Relaxed structures from a DFT study of Co(CO)3 adsorbed on Co(0001)

They can include metastable forms and reference structures, such as a clean host or a free molecule. Learned potentials proposed many of the starting structures, and made any amorphous part.

A slab (C3Co65O3, net moment 102.2 μB), relaxed in rev-vdW-DF2 with the first 32 atoms held:
71
Lattice="9.913 0 0 -4.9565 8.5849 0 0 0 22.5" pbc="T T F"
Co 0 1.431 6
Co 2.478 1.431 6
Co 4.957 1.431 6
Co 7.435 1.431 6
Co -1.239 3.577 6
Co 1.239 3.577 6
Co 3.717 3.577 6
Co 6.196 3.577 6
Co -2.478 5.723 6
Co 0 5.723 6
Co 2.478 5.723 6
Co 4.957 5.723 6
Co -3.717 7.87 6
Co -1.239 7.87 6
Co 1.239 7.87 6
Co 3.717 7.87 6
Co 1.239 0.715 8.001
Co 3.717 0.715 8.001
Co 6.196 0.715 8.001
Co 8.674 0.715 8.001
Co 0 2.862 8.001
Co 2.478 2.862 8.001
Co 4.957 2.862 8.001
Co 7.435 2.862 8.001
Co -1.239 5.008 8.001
Co 1.239 5.008 8.001
Co 3.717 5.008 8.001
Co 6.196 5.008 8.001
Co -2.478 7.154 8.001
Co 0 7.154 8.001
Co 2.478 7.154 8.001
Co 4.957 7.154 8.001
Co 0.004 1.43 10.027
Co 4.946 1.429 10.014
Co 7.446 1.434 9.996
Co -1.237 3.586 10.033
Co 1.244 3.575 10.042
Co 3.706 3.581 10.029
Co 6.191 3.583 10.046
Co -2.478 5.72 10.036
Co 0.002 5.722 10.036
Co 2.476 5.725 10.032
Co 4.962 5.715 10.034
Co -3.714 7.864 10.028
Co -1.236 7.883 10.04
Co 1.244 7.852 10.023
Co 3.712 7.865 10.031
Co 2.488 1.434 10.058
Co 6.228 0.711 11.929
Co 1.226 0.684 11.958
Co 8.685 0.717 11.95
Co -0.02 2.859 11.958
Co 2.449 2.882 12.019
Co 4.936 2.86 12.015
Co 7.452 2.851 11.995
Co -1.23 5.018 11.974
Co 1.229 5.007 11.97
Co 3.706 5.041 11.954
Co -2.474 7.146 11.964
Co -0.012 7.145 12.034
Co 4.953 7.139 11.963
Co 3.712 0.713 12.073
Co 6.198 5.016 12.08
Co 2.49 7.147 12.069
C 6.163 3.589 13.305
C 1.279 7.918 13.292
C 3.529 1.908 13.56
Co 5.282 1.442 13.981
O 2.687 2.454 14.254
O 6.171 3.191 14.486
O 1.063 8.237 14.481

A slab (C3Co65O3, net moment 102.5 μB), relaxed in rev-vdW-DF2 with the first 32 atoms held:
71
Lattice="9.913 0 0 -4.9565 8.5849 0 0 0 22.5" pbc="T T F"
Co 0 1.431 6
Co 2.478 1.431 6
Co 4.957 1.431 6
Co 7.435 1.431 6
Co -1.239 3.577 6
Co 1.239 3.577 6
Co 3.717 3.577 6
Co 6.196 3.577 6
Co -2.478 5.723 6
Co 0 5.723 6
Co 2.478 5.723 6
Co 4.957 5.723 6
Co -3.717 7.87 6
Co -1.239 7.87 6
Co 1.239 7.87 6
Co 3.717 7.87 6
Co 1.239 0.715 8.001
Co 3.717 0.715 8.001
Co 6.196 0.715 8.001
Co 8.674 0.715 8.001
Co 0 2.862 8.001
Co 2.478 2.862 8.001
Co 4.957 2.862 8.001
Co 7.435 2.862 8.001
Co -1.239 5.008 8.001
Co 1.239 5.008 8.001
Co 3.717 5.008 8.001
Co 6.196 5.008 8.001
Co -2.478 7.154 8.001
Co 0 7.154 8.001
Co 2.478 7.154 8.001
Co 4.957 7.154 8.001
Co -0.001 1.412 10.016
Co 4.961 1.426 10.027
Co 7.44 1.433 10.032
Co -1.248 3.571 10.03
Co 1.245 3.562 9.987
Co 3.704 3.565 10.045
Co 6.197 3.575 10.034
Co -2.487 5.72 10.031
Co -0.01 5.729 10.016
Co 2.499 5.737 10.011
Co 4.963 5.718 10.036
Co -3.712 7.87 10.039
Co -1.233 7.865 10.039
Co 3.714 7.862 10.042
Co 2.477 1.441 10.059
Co 1.242 7.86 10.051
Co 1.262 5.008 11.899
Co 1.241 0.712 11.981
Co 3.734 0.701 11.968
Co 6.209 0.73 11.964
Co 8.672 0.696 11.967
Co 0.014 2.838 11.974
Co 4.984 2.86 11.963
Co -1.26 5.03 11.999
Co 3.747 5.008 11.966
Co 6.194 5.016 11.973
Co -2.464 7.156 11.97
Co 4.951 7.156 11.973
Co 2.512 2.857 12.14
Co 7.434 2.859 12.07
Co 0.022 7.153 12.062
Co 2.462 7.157 12.075
C -1.218 3.502 13.296
C 1.232 6.288 13.331
Co 1.071 3.771 13.903
C 2.793 2.944 13.951
O -0.878 3.722 14.471
O 1.212 5.877 14.487
O 3.41 2.725 14.936

A slab (C3Co65O3, net moment 102.4 μB), relaxed in rev-vdW-DF2 with the first 32 atoms held:
71
Lattice="9.913 0 0 -4.9565 8.5849 0 0 0 22.5" pbc="T T F"
Co 0 1.431 6
Co 2.478 1.431 6
Co 4.957 1.431 6
Co 7.435 1.431 6
Co -1.239 3.577 6
Co 1.239 3.577 6
Co 3.717 3.577 6
Co 6.196 3.577 6
Co -2.478 5.723 6
Co 0 5.723 6
Co 2.478 5.723 6
Co 4.957 5.723 6
Co -3.717 7.87 6
Co -1.239 7.87 6
Co 1.239 7.87 6
Co 3.717 7.87 6
Co 1.239 0.715 8.001
Co 3.717 0.715 8.001
Co 6.196 0.715 8.001
Co 8.674 0.715 8.001
Co 0 2.862 8.001
Co 2.478 2.862 8.001
Co 4.957 2.862 8.001
Co 7.435 2.862 8.001
Co -1.239 5.008 8.001
Co 1.239 5.008 8.001
Co 3.717 5.008 8.001
Co 6.196 5.008 8.001
Co -2.478 7.154 8.001
Co 0 7.154 8.001
Co 2.478 7.154 8.001
Co 4.957 7.154 8.001
Co 0.005 1.413 10.004
Co 2.475 1.436 10.047
Co 4.964 1.432 10.028
Co 7.425 1.433 10.04
Co -1.249 3.586 10
Co 1.269 3.592 10.008
Co 3.712 3.574 10.04
Co 6.184 3.587 10.038
Co -0.01 5.721 10.029
Co 2.478 5.73 10.033
Co 4.965 5.717 10.048
Co -3.718 7.871 10.027
Co -1.234 7.87 10.025
Co 1.241 7.874 10.035
Co 3.711 7.86 10.03
Co -2.479 5.712 10.062
Co 0.038 2.874 11.888
Co 3.742 0.713 11.962
Co 8.69 0.689 11.992
Co 4.925 2.855 11.959
Co 7.429 2.873 12.021
Co 1.232 5.027 11.979
Co 3.695 4.997 11.968
Co 6.164 5.029 12.042
Co 2.475 7.142 11.971
Co -2.465 7.185 11.954
Co 0.005 7.157 11.963
Co 4.958 7.176 11.959
Co 1.259 0.719 12.054
Co 6.192 0.71 12.071
Co 2.473 2.835 12.076
Co -1.208 5.001 12.079
C 7.384 1.443 13.317
C 1.099 2.164 13.323
C -2.309 4.513 13.569
Co -0.983 3.292 13.916
O 6.654 4.987 14.184
O 7.755 1.588 14.483
O 0.729 2.369 14.489

A slab (C3Co65O3, net moment 102.7 μB), relaxed in rev-vdW-DF2 with the first 32 atoms held:
71
Lattice="9.913 0 0 -4.9565 8.5849 0 0 0 22.5" pbc="T T F"
Co 0 1.431 6
Co 2.478 1.431 6
Co 4.957 1.431 6
Co 7.435 1.431 6
Co -1.239 3.577 6
Co 1.239 3.577 6
Co 3.717 3.577 6
Co 6.196 3.577 6
Co -2.478 5.723 6
Co 0 5.723 6
Co 2.478 5.723 6
Co 4.957 5.723 6
Co -3.717 7.87 6
Co -1.239 7.87 6
Co 1.239 7.87 6
Co 3.717 7.87 6
Co 1.239 0.715 8.001
Co 3.717 0.715 8.001
Co 6.196 0.715 8.001
Co 8.674 0.715 8.001
Co 0 2.862 8.001
Co 2.478 2.862 8.001
Co 4.957 2.862 8.001
Co 7.435 2.862 8.001
Co -1.239 5.008 8.001
Co 1.239 5.008 8.001
Co 3.717 5.008 8.001
Co 6.196 5.008 8.001
Co -2.478 7.154 8.001
Co 0 7.154 8.001
Co 2.478 7.154 8.001
Co 4.957 7.154 8.001
Co 0.001 1.419 10.041
Co 2.481 1.42 10.004
Co 4.956 1.424 10.028
Co 7.442 1.429 10.035
Co -1.246 3.571 10.03
Co 1.23 3.585 10.009
Co 3.741 3.59 10.019
Co 6.2 3.571 10.036
Co -2.474 5.718 10.021
Co 0.005 5.717 10.026
Co 2.482 5.715 10.046
Co 4.957 5.716 10.034
Co -3.716 7.858 10.04
Co -1.241 7.865 10.049
Co 1.247 7.867 10.023
Co 3.722 7.872 10.027
Co 2.501 2.878 11.908
Co 6.201 0.716 11.963
Co 4.968 2.842 11.98
Co -0.012 2.888 11.99
Co 7.424 2.869 11.972
Co -1.231 5.017 11.959
Co 1.254 5.024 12.049
Co 6.191 5.012 11.968
Co -2.47 7.143 12.039
Co 0.02 7.149 11.965
Co 4.944 7.126 11.963
Co 2.488 7.176 11.961
Co 1.26 0.698 12.065
Co 3.723 0.734 12.054
Co 8.67 0.718 12.061
Co 3.7 5.015 12.067
C -0.014 1.387 13.332
C 2.438 4.173 13.309
C -2.354 8.401 13.405
Co 2.414 1.864 14.039
O 0.206 1.653 14.503
O 2.446 3.799 14.498
O -2.323 8.53 14.635

A slab (C3Co65O3, net moment 102.3 μB), relaxed in rev-vdW-DF2 with the first 32 atoms held:
71
Lattice="9.913 0 0 -4.9565 8.5849 0 0 0 22.5" pbc="T T F"
Co 0 1.431 6
Co 2.478 1.431 6
Co 4.957 1.431 6
Co 7.435 1.431 6
Co -1.239 3.577 6
Co 1.239 3.577 6
Co 3.717 3.577 6
Co 6.196 3.577 6
Co -2.478 5.723 6
Co 0 5.723 6
Co 2.478 5.723 6
Co 4.957 5.723 6
Co -3.717 7.87 6
Co -1.239 7.87 6
Co 1.239 7.87 6
Co 3.717 7.87 6
Co 1.239 0.715 8.001
Co 3.717 0.715 8.001
Co 6.196 0.715 8.001
Co 8.674 0.715 8.001
Co 0 2.862 8.001
Co 2.478 2.862 8.001
Co 4.957 2.862 8.001
Co 7.435 2.862 8.001
Co -1.239 5.008 8.001
Co 1.239 5.008 8.001
Co 3.717 5.008 8.001
Co 6.196 5.008 8.001
Co -2.478 7.154 8.001
Co 0 7.154 8.001
Co 2.478 7.154 8.001
Co 4.957 7.154 8.001
Co 0.01 1.427 10.045
Co 2.476 1.434 10.041
Co 4.956 1.414 10.004
Co 7.436 1.436 10.033
Co -1.232 3.582 10.033
Co 1.249 3.574 10.043
Co 3.702 3.586 9.987
Co 6.218 3.589 10.006
Co -2.474 5.716 10.029
Co 0.007 5.726 10.037
Co 2.485 5.722 10.034
Co 4.963 5.713 10.041
Co -3.714 7.879 10.038
Co -1.228 7.86 10.035
Co 3.722 7.866 10.025
Co 1.238 7.861 10.051
Co 4.942 2.886 11.885
Co 1.209 0.693 12.032
Co 3.713 0.694 12.049
Co 6.218 0.705 11.993
Co 8.658 0.721 11.954
Co -0.018 2.88 11.959
Co 7.444 2.86 12.042
Co -1.219 5.022 11.976
Co 1.242 5.016 11.972
Co 3.7 5 11.974
Co -2.483 7.117 11.952
Co 2.497 7.146 11.973
Co 4.952 7.126 11.958
Co 2.484 2.872 12.066
Co 6.201 5.007 12.06
Co 0.007 7.158 12.084
C 6.118 3.499 13.282
C -0.043 8.505 13.374
C 2.435 1.609 13.525
Co 4.151 2.198 13.911
O 1.552 1.037 14.164
O 5.005 0.314 14.532
O 5.769 3.274 14.456
